Relaxed structures from a DFT study of the Al vacancy at the threading mixed (a+c) dislocation in AlN (P63mc)

They can include metastable forms and reference structures, such as a clean host or a free molecule. Learned potentials proposed many of the starting structures, and made any amorphous part.

The defect in the dipole's cell (Al335N336, charge +3, net moment 2 μB), relaxed in r2SCAN:
671
Lattice="18.421 -18.8895 1.8583 18.7425 18.8895 -2.6399 0 0 9.9566" pbc="T T T"
N 21.332 8.98 -1.493
N 16.707 11.737 -1.472
N 22.901 11.657 -1.52
N 19.834 11.695 -1.417
N 15.28 14.498 -1.379
Al 27.559 7.218 -1.313
N 18.451 14.416 -1.261
N 21.547 14.376 -1.28
Al 25.96 9.848 -1.216
Al 13.505 9.925 -1.144
Al 15.126 7.192 -0.993
Al 24.472 7.213 -1.001
Al 22.889 9.873 -0.962
Al 24.465 12.518 -0.987
N 17.273 17.146 -1.005
N 20.359 17.096 -1.003
Al 26.173 4.602 -0.897
Al 18.281 7.208 -0.866
Al 21.396 7.2 -0.867
Al 16.664 9.911 -0.935
Al 19.798 9.891 -0.874
Al 15.139 12.642 -0.939
Al 16.862 4.51 -0.787
Al 23.099 4.522 -0.771
Al 18.299 12.594 -0.797
Al 21.406 12.568 -0.811
Al 34.457 0.999 -0.715
Al 19.998 4.516 -0.735
N 31.583 4.71 -0.726
Al 31.391 1.273 -0.617
Al 18.706 1.819 -0.559
Al 21.804 1.822 -0.553
Al 24.897 1.865 -0.573
Al 27.963 2.077 -0.593
Al 16.937 15.323 -0.626
Al 20.053 15.281 -0.591
Al 23.601 -0.873 -0.336
Al 26.671 -0.792 -0.321
Al 33.148 3.777 -0.323
Al 18.875 18.008 -0.317
Al 25.459 -3.568 -0.073
Al 9.427 0.457 -0.099
N 30.402 -4.292 0.016
Al 6.524 0.784 0.027
Al 3.462 0.873 0.025
N 7.068 4.412 -0.043
Al 27.186 -6.268 0.204
Al 13.185 -3.673 0.213
Al 28.657 -3.494 0.155
N 8.827 7.091 0.294
Al 5.391 3.543 0.352
N 10.373 4.265 0.47
N 10.406 9.906 0.466
Al 30.361 -6.159 0.566
Al 8.601 3.448 0.578
N 27.48 7.238 0.568
Al 11.774 -6.364 0.712
N 8.725 -4.671 0.687
Al 7.174 6.207 0.679
N 11.969 7.107 0.655
N 25.921 9.89 0.668
N 7.189 -7.282 0.839
N 29.186 4.58 0.795
N 13.526 9.933 0.774
N 32.609 -1.606 0.895
N 15.14 7.182 0.92
N 24.453 7.216 0.887
N 22.869 9.89 0.93
N 24.422 12.562 0.899
Al 10.266 -9.007 1.006
Al 10.288 -3.881 1.026
N 13.69 4.402 0.961
N 26.113 4.575 0.984
Al 10.359 6.121 1.037
Al 29.061 6.446 1.019
N 18.293 7.202 1.039
N 21.398 7.197 1.029
N 16.673 9.917 0.973
N 19.794 9.901 1.027
N 15.152 12.665 0.972
Al 32.197 -3.442 1.078
N 16.881 4.488 1.122
N 23.102 4.506 1.126
Al 27.49 9.019 1.096
N 18.286 12.616 1.106
N 21.378 12.596 1.086
N 5.825 -4.576 1.198
N 34.47 1.018 1.183
N 20.016 4.501 1.167
Al 11.94 8.96 1.201
Al 8.754 -6.418 1.258
N 29.575 -0.841 1.259
N 31.384 1.289 1.292
N 12.493 1.604 1.304
N 15.619 1.76 1.313
N 18.731 1.799 1.343
N 21.838 1.803 1.349
N 24.949 1.834 1.33
N 28.054 1.991 1.303
N 20.006 15.316 1.311
N 16.892 15.352 1.28
Al 13.566 6.25 1.419
Al 26.013 6.37 1.429
Al 24.426 8.998 1.429
Al 13.523 11.762 1.369
N 7.772 -1.983 1.504
Al 12.168 3.438 1.529
Al 15.087 9.01 1.467
N 4.699 -1.839 1.594
N 11.303 -1.331 1.613
N 14.35 -0.994 1.612
N 17.448 -0.916 1.567
N 20.542 -0.905 1.553
N 23.629 -0.892 1.564
N 26.691 -0.825 1.577
Al 34.241 -0.813 1.555
Al 27.648 3.797 1.607
N 33.239 3.794 1.561
Al 16.735 6.309 1.61
Al 22.959 6.312 1.61
Al 18.235 9.007 1.598
Al 21.347 8.99 1.588
Al 16.696 11.716 1.597
Al 22.916 11.656 1.569
N 18.815 18.047 1.583
N 22.273 -14.391 1.668
N 19.125 -14.346 1.655
N 22.356 -3.613 1.75
Al 31.294 -0.547 1.734
Al 15.344 3.581 1.72
Al 24.662 3.647 1.75
Al 19.865 6.31 1.668
Al 19.832 11.684 1.661
Al 15.258 14.439 1.681
N 16.011 -14.28 1.753
N 20.891 -11.692 1.824
Al 7.392 -3.767 1.774
N 16.181 -3.626 1.848
N 19.251 -3.611 1.751
N 25.49 -3.584 1.839
N 9.4 0.487 1.761
Al 18.483 3.613 1.797
Al 21.59 3.614 1.804
Al 18.433 14.386 1.811
Al 21.535 14.356 1.801
Al 18.802 -17.973 1.888
N 17.78 -11.651 1.887
N 24.053 -11.742 1.905
N 19.408 -8.994 1.916
N 22.534 -9.022 1.914
N 17.838 -6.307 1.935
N 20.937 -6.316 1.864
N 24.066 -6.32 1.922
N 6.536 0.817 1.915
N 3.482 0.896 1.924
Al 33.045 1.993 1.91
N 30.081 4.015 1.926
Al 4.38 -3.648 1.984
Al 14.136 0.836 1.993
Al 17.218 0.901 1.995
Al 20.313 0.909 2.003
Al 23.42 0.925 1.999
Al 26.563 1.004 1.976
Al 29.828 2.141 1.991
N 14.688 -11.613 2.127
N 16.317 -8.981 2.077
N 25.685 -9.038 2.053
N 27.214 -6.278 2.114
N 13.158 -3.748 2.079
N 28.663 -3.507 2.057
Al 11.164 0.531 2.146
Al 17.25 17.107 2.064
Al 20.331 17.07 2.072
Al 20.669 -15.292 2.155
Al 17.553 -15.247 2.195
N 14.779 -6.329 2.158
Al 19.028 -1.799 2.213
Al 22.114 -1.797 2.209
Al 25.196 -1.758 2.245
Al 15.954 -1.817 2.271
Al 28.229 -1.697 2.262
Al 9.455 -1.465 2.309
Al 6.31 -1.012 2.26
Al 3.212 -0.924 2.308
N 5.413 3.574 2.259
Al 19.324 -12.584 2.38
Al 22.438 -12.619 2.384
N 13.254 -8.944 2.412
Al 17.746 -4.505 2.437
Al 20.819 -4.507 2.376
Al 23.934 -4.501 2.418
Al 12.904 -1.96 2.367
Al 31.784 4.63 2.394
Al 16.249 -12.538 2.515
Al 20.961 -9.907 2.473
Al 24.087 -9.938 2.538
Al 19.399 -7.202 2.497
Al 22.499 -7.216 2.484
N 30.405 -6.149 2.488
N 8.602 3.435 2.46
Al 17.876 -9.884 2.557
Al 25.636 -7.214 2.607
N 11.717 -6.314 2.589
Al 14.729 -4.542 2.629
Al 27.094 -4.45 2.579
Al 8.161 1.602 2.614
Al 5.081 1.747 2.622
Al 1.998 1.803 2.608
N 7.205 6.225 2.589
N 11.685 -11.538 2.66
Al 27.238 -9.958 2.748
Al 16.341 -7.204 2.657
Al 14.813 -9.859 2.812
N 10.171 -3.626 2.788
Al 13.204 -12.521 2.869
N 10.201 -8.964 2.883
Al 28.796 -7.141 2.878
N 28.984 6.409 2.891
Al 13.303 -7.186 2.992
N 32.148 -3.437 2.97
Al 7.069 4.377 3.018
N 10.417 6.12 2.96
N 27.439 8.994 2.981
N 8.704 -6.321 3.138
Al 11.728 -4.53 3.114
Al 30.422 -4.332 3.085
N 11.975 8.953 3.119
Al 11.793 -9.81 3.261
N 13.593 6.235 3.331
N 25.97 6.336 3.315
N 24.396 8.986 3.318
N 13.545 11.782 3.286
N 12.153 3.441 3.424
Al 8.796 7.079 3.354
N 15.103 9.011 3.379
Al 10.274 -7.223 3.477
N 34.165 -0.776 3.452
N 27.662 3.805 3.5
N 16.731 6.296 3.517
N 22.929 6.287 3.506
N 18.233 9.009 3.502
N 21.333 8.985 3.485
Al 10.378 9.893 3.528
N 16.706 11.741 3.507
N 22.908 11.667 3.46
N 31.18 -0.581 3.616
N 15.322 3.56 3.628
N 24.642 3.615 3.647
Al 10.434 4.301 3.562
Al 29.266 4.715 3.57
N 19.846 6.293 3.569
N 19.835 11.698 3.561
N 15.279 14.508 3.599
N 7.324 -3.685 3.661
N 18.455 3.589 3.702
N 21.56 3.585 3.705
Al 11.954 7.117 3.715
Al 27.519 7.271 3.68
N 18.452 14.419 3.717
N 21.552 14.38 3.697
N 18.82 -17.951 3.789
Al 8.915 -4.589 3.815
N 33.03 2.008 3.796
Al 13.505 9.926 3.835
Al 25.959 9.887 3.756
Al 7.236 -7.241 3.93
N 4.328 -3.603 3.877
Al 32.6 -1.709 3.929
N 14.108 0.805 3.89
N 17.184 0.87 3.896
N 20.28 0.88 3.905
N 23.395 0.896 3.901
N 26.558 0.996 3.877
N 29.855 1.965 3.929
N 11.15 0.561 4.026
Al 13.674 4.448 4.022
Al 15.126 7.194 3.985
Al 24.461 7.23 3.976
Al 16.663 9.913 4.043
Al 22.888 9.882 4.017
Al 24.472 12.535 3.992
Al 15.138 12.646 4.04
N 20.355 17.098 3.974
N 17.266 17.153 3.968
N 20.69 -15.268 4.059
N 17.58 -15.225 4.092
N 18.99 -1.828 4.114
N 22.088 -1.823 4.113
N 25.191 -1.778 4.149
N 28.227 -1.711 4.142
Al 26.126 4.627 4.105
Al 18.28 7.21 4.113
Al 21.392 7.204 4.111
Al 19.797 9.894 4.105
N 12.877 -2.008 4.248
N 15.908 -1.852 4.171
N 9.391 -1.354 4.206
N 6.255 -0.964 4.163
N 3.155 -0.881 4.21
Al 16.861 4.511 4.192
Al 19.994 4.518 4.244
Al 23.084 4.529 4.21
Al 18.3 12.596 4.181
Al 21.408 12.572 4.166
N 19.329 -12.564 4.276
N 22.454 -12.596 4.287
Al 5.834 -4.598 4.288
N 17.704 -4.529 4.332
N 20.794 -4.524 4.277
N 23.93 -4.513 4.326
Al 34.5 0.968 4.267
Al 31.511 1.106 4.262
Al 27.968 2.134 4.338
N 31.627 4.545 4.315
N 16.247 -12.511 4.401
N 17.858 -9.874 4.449
N 20.96 -9.896 4.373
N 24.101 -9.929 4.446
N 19.376 -7.207 4.393
N 22.495 -7.218 4.389
Al 12.511 1.68 4.371
Al 15.606 1.793 4.384
Al 18.707 1.82 4.417
Al 21.808 1.823 4.422
Al 24.907 1.867 4.391
Al 16.941 15.327 4.355
Al 20.055 15.282 4.387
Al 17.346 -17.038 4.492
N 16.297 -7.212 4.546
N 25.651 -7.219 4.52
N 14.667 -4.577 4.514
N 27.105 -4.47 4.494
N 8.115 1.661 4.509
N 1.953 1.842 4.508
N 5.042 1.79 4.523
Al 7.712 -2.026 4.591
Al 11.263 -1.214 4.633
Al 17.431 -0.889 4.646
Al 20.517 -0.886 4.63
Al 23.6 -0.871 4.645
Al 29.638 -0.758 4.594
Al 33.301 3.722 4.627
Al 19.18 -14.372 4.732
Al 22.3 -14.416 4.74
N 27.269 -9.963 4.666
N 14.778 -9.852 4.697
Al 4.664 -1.866 4.669
Al 14.338 -0.943 4.69
Al 26.664 -0.775 4.666
Al 18.874 18.01 4.664
Al 16.111 -14.307 4.816
N 13.192 -12.472 4.764
N 28.83 -7.146 4.797
Al 19.237 -3.594 4.829
Al 22.329 -3.599 4.823
Al 9.429 0.479 4.848
Al 20.912 -11.702 4.9
N 13.232 -7.204 4.874
Al 20.928 -6.306 4.94
Al 16.185 -3.6 4.932
Al 25.454 -3.566 4.904
N 7.067 4.417 4.934
Al 24.049 -11.753 4.973
Al 17.827 -11.665 4.97
Al 19.423 -8.993 4.996
Al 22.528 -9.022 4.986
Al 17.847 -6.295 5.018
Al 24.043 -6.312 4.993
N 11.616 -4.579 4.98
N 30.382 -4.294 4.981
Al 6.524 0.784 5.003
Al 3.464 0.87 5.003
N 11.734 -9.827 5.137
Al 25.663 -9.043 5.12
Al 14.78 -11.631 5.208
Al 16.356 -8.98 5.162
Al 27.177 -6.28 5.185
Al 13.203 -3.673 5.192
Al 28.63 -3.564 5.152
Al 14.806 -6.311 5.254
Al 30.61 3.209 5.284
Al 5.394 3.544 5.329
N 8.828 7.091 5.273
N 10.205 -7.242 5.351
N 10.373 4.26 5.449
N 10.407 9.908 5.444
Al 13.316 -8.951 5.511
Al 30.361 -6.159 5.545
Al 8.596 3.45 5.55
N 11.97 7.105 5.633
N 27.501 7.216 5.561
N 25.922 9.87 5.644
Al 11.763 -6.326 5.681
N 8.832 -4.539 5.725
N 29.191 4.543 5.712
Al 7.174 6.209 5.658
Al 11.799 -11.546 5.752
N 7.205 -7.235 5.81
N 32.589 -1.575 5.841
N 13.526 9.934 5.752
N 13.687 4.394 5.941
N 15.139 7.18 5.899
N 24.463 7.202 5.865
N 22.872 9.885 5.909
N 24.422 12.558 5.882
Al 10.259 -8.98 5.983
Al 10.403 -3.544 5.987
N 26.169 4.548 5.994
Al 10.36 6.12 6.015
Al 29.084 6.418 6.021
N 18.293 7.2 6.018
N 21.401 7.195 6.008
N 16.673 9.918 5.951
N 19.794 9.9 6.005
N 15.153 12.669 5.95
Al 32.212 -3.425 6.071
N 16.88 4.485 6.101
N 20.017 4.5 6.146
N 23.11 4.504 6.106
Al 27.494 9.001 6.08
N 18.286 12.618 6.084
N 21.377 12.595 6.063
Al 8.776 -6.351 6.219
N 5.84 -4.562 6.169
N 34.455 1.031 6.174
N 31.383 1.426 6.163
N 27.967 1.979 6.219
Al 11.941 8.96 6.18
N 12.497 1.584 6.286
N 15.614 1.75 6.29
N 18.728 1.797 6.321
N 21.831 1.801 6.324
N 24.921 1.827 6.292
Al 13.525 11.764 6.348
N 20.004 15.319 6.289
N 16.896 15.359 6.26
N 17.302 -17.002 6.391
N 29.574 -0.573 6.396
Al 13.565 6.247 6.398
Al 26.024 6.352 6.415
Al 15.086 9.009 6.446
Al 24.426 8.984 6.407
N 7.751 -1.932 6.479
N 11.168 -1.556 6.519
N 17.435 -0.919 6.548
N 20.538 -0.906 6.532
N 23.628 -0.893 6.546
Al 34.246 -0.805 6.544
Al 12.163 3.434 6.506
N 33.261 3.812 6.519
Al 22.912 11.652 6.547
N 22.28 -14.39 6.646
N 19.146 -14.345 6.631
N 4.694 -1.833 6.572
N 14.307 -1.009 6.6
N 26.69 -0.822 6.559
Al 16.734 6.307 6.589
Al 19.866 6.309 6.647
Al 22.963 6.308 6.591
Al 18.234 9.006 6.577
Al 21.347 8.988 6.567
Al 16.696 11.717 6.575
Al 19.83 11.684 6.639
N 18.825 18.052 6.561
N 16.069 -14.278 6.707
Al 7.389 -3.715 6.744
N 19.247 -3.611 6.729
N 22.354 -3.614 6.728
N 9.419 0.529 6.725
Al 15.343 3.576 6.699
Al 24.677 3.641 6.724
Al 27.725 3.767 6.68
Al 15.262 14.446 6.663
N 20.897 -11.69 6.801
N 20.936 -6.315 6.842
N 16.169 -3.631 6.826
N 25.49 -3.587 6.814
Al 31.357 -0.511 6.771
Al 18.483 3.612 6.776
Al 21.594 3.613 6.783
Al 18.433 14.388 6.791
Al 21.528 14.355 6.781
Al 18.816 -17.981 6.867
N 17.791 -11.652 6.863
N 24.055 -11.74 6.883
N 19.411 -8.994 6.894
N 22.535 -9.021 6.891
N 17.837 -6.308 6.913
N 24.066 -6.321 6.9
N 6.539 0.826 6.899
N 3.482 0.897 6.903
Al 29.519 1.277 6.94
Al 33.036 2.027 6.926
N 30.173 3.982 6.884
N 25.687 -9.036 7.032
Al 4.385 -3.644 6.962
N 28.659 -3.5 7.031
Al 14.137 0.829 6.982
Al 17.216 0.899 6.976
Al 20.309 0.909 6.981
Al 23.405 0.924 6.979
Al 26.495 1.003 6.965
Al 17.263 17.117 7.05
Al 20.681 -15.294 7.134
N 14.708 -11.638 7.093
N 16.32 -8.99 7.052
N 14.778 -6.342 7.138
N 27.215 -6.274 7.095
N 13.139 -3.781 7.072
Al 11.169 0.552 7.125
Al 20.336 17.072 7.052
Al 17.592 -15.254 7.17
Al 19.023 -1.8 7.192
Al 22.112 -1.799 7.189
Al 25.198 -1.765 7.225
Al 28.26 -1.686 7.221
N 5.414 3.579 7.238
Al 15.94 -1.824 7.25
Al 9.345 -1.303 7.267
Al 6.283 -0.997 7.252
Al 3.206 -0.922 7.288
Al 19.334 -12.584 7.357
Al 22.442 -12.618 7.362
N 13.263 -8.98 7.391
Al 17.742 -4.506 7.415
Al 20.817 -4.507 7.354
Al 23.936 -4.502 7.396
Al 12.868 -1.997 7.353
N 8.6 3.445 7.436
Al 31.858 4.724 7.408
Al 16.273 -12.543 7.495
Al 17.882 -9.885 7.534
Al 20.964 -9.906 7.451
Al 24.088 -9.936 7.517
Al 19.4 -7.202 7.475
Al 22.5 -7.215 7.462
N 30.409 -6.142 7.467
N 11.695 -11.587 7.617
Al 16.344 -7.211 7.634
Al 25.638 -7.212 7.587
N 11.721 -6.391 7.559
Al 14.728 -4.556 7.616
Al 27.101 -4.443 7.568
Al 8.157 1.625 7.6
Al 1.996 1.805 7.588
Al 5.079 1.754 7.601
N 7.204 6.229 7.568
Al 27.239 -9.957 7.727
Al 13.235 -12.533 7.827
Al 14.825 -9.879 7.788
N 10.1 -3.83 7.763
N 10.208 -8.999 7.86
Al 28.798 -7.138 7.856
N 32.16 -3.42 7.95
N 10.417 6.121 7.938
N 29.038 6.295 7.895
Al 13.314 -7.226 7.968
Al 7.067 4.384 7.998
N 27.452 8.958 7.962
N 8.687 -6.376 8.096
Al 11.738 -4.65 8.073
Al 30.443 -4.326 8.079
N 11.975 8.952 8.097
Al 11.799 -9.85 8.235
N 13.592 6.232 8.309
N 25.985 6.315 8.291
Al 8.797 7.081 8.332
N 24.395 8.965 8.296
N 13.546 11.779 8.265
N 34.195 -0.762 8.434
N 12.148 3.433 8.4
N 15.103 9.009 8.357
Al 10.264 -7.261 8.454
N 27.77 3.769 8.546
Al 10.434 4.305 8.541
N 16.732 6.294 8.495
N 19.848 6.291 8.547
N 22.934 6.28 8.485
N 18.234 9.006 8.48
Al 10.379 9.895 8.505
N 7.275 -3.668 8.603
N 31.312 -0.5 8.613
N 15.322 3.557 8.605
N 24.662 3.605 8.617
N 18.456 3.588 8.681
N 21.566 3.584 8.683
Al 11.954 7.118 8.693
N 18.816 -17.949 8.769
Al 8.776 -4.678 8.805
N 29.567 1.363 8.805
N 32.962 2.062 8.802
Al 29.515 4.59 8.786
Al 7.221 -7.271 8.913
N 4.316 -3.602 8.856
Al 32.631 -1.67 8.95
N 14.11 0.801 8.874
N 17.183 0.869 8.875
N 20.278 0.88 8.884
N 23.386 0.896 8.884
N 26.513 0.99 8.875
N 20.691 -15.267 9.039
N 11.158 0.528 8.982
Al 13.672 4.445 9
N 17.581 -15.221 9.07
N 15.907 -1.856 9.144
N 18.99 -1.828 9.091
N 22.088 -1.824 9.091
N 25.191 -1.788 9.128
N 28.259 -1.697 9.104
N 12.863 -2.018 9.224
N 9.409 -1.398 9.162
N 6.263 -0.965 9.152
N 3.159 -0.879 9.188
N 19.334 -12.563 9.255
N 22.455 -12.594 9.266
Al 5.816 -4.598 9.27
N 17.702 -4.527 9.309
N 20.794 -4.524 9.255
N 23.933 -4.515 9.305
N 16.259 -12.508 9.383
N 17.863 -9.871 9.427
N 20.962 -9.895 9.351
N 24.103 -9.927 9.425
N 19.378 -7.206 9.371
N 22.497 -7.217 9.367
Al 29.587 -0.485 9.377
Al 12.506 1.671 9.357
Al 15.606 1.792 9.367
Al 17.343 -17.033 9.477
N 16.301 -7.208 9.523
N 25.655 -7.214 9.499
N 14.659 -4.578 9.496
N 27.123 -4.453 9.481
N 8.126 1.647 9.485
N 1.947 1.843 9.486
N 5.042 1.79 9.5
N 27.269 -9.962 9.644
Al 7.712 -2.053 9.578
Al 17.43 -0.891 9.623
Al 20.517 -0.887 9.608
Al 19.18 -14.371 9.714
Al 22.299 -14.413 9.72
N 13.227 -12.412 9.685
N 14.794 -9.842 9.673
Al 4.665 -1.867 9.652
Al 11.278 -1.218 9.692
Al 14.339 -0.949 9.667
Al 16.119 -14.299 9.821
N 28.833 -7.145 9.774
Al 19.237 -3.594 9.807
Al 22.33 -3.599 9.801
Al 20.913 -11.701 9.879
N 13.24 -7.219 9.851
Al 20.929 -6.305 9.919
N 11.617 -4.618 9.935
Al 16.181 -3.601 9.912
Al 24.05 -11.75 9.952
Al 17.834 -11.661 9.951
Al 19.426 -8.991 9.975
Al 22.529 -9.021 9.965
Al 17.849 -6.292 9.996
Al 24.045 -6.312 9.972
N 11.74 -9.855 10.112
Al 16.363 -8.972 10.142
Al 25.665 -9.039 10.098
Al 14.797 -11.611 10.193
Al 14.807 -6.312 10.233
N 10.209 -7.27 10.333
Al 13.318 -8.964 10.488
Al 11.813 -11.576 10.744
N 17.281 -16.995 11.369
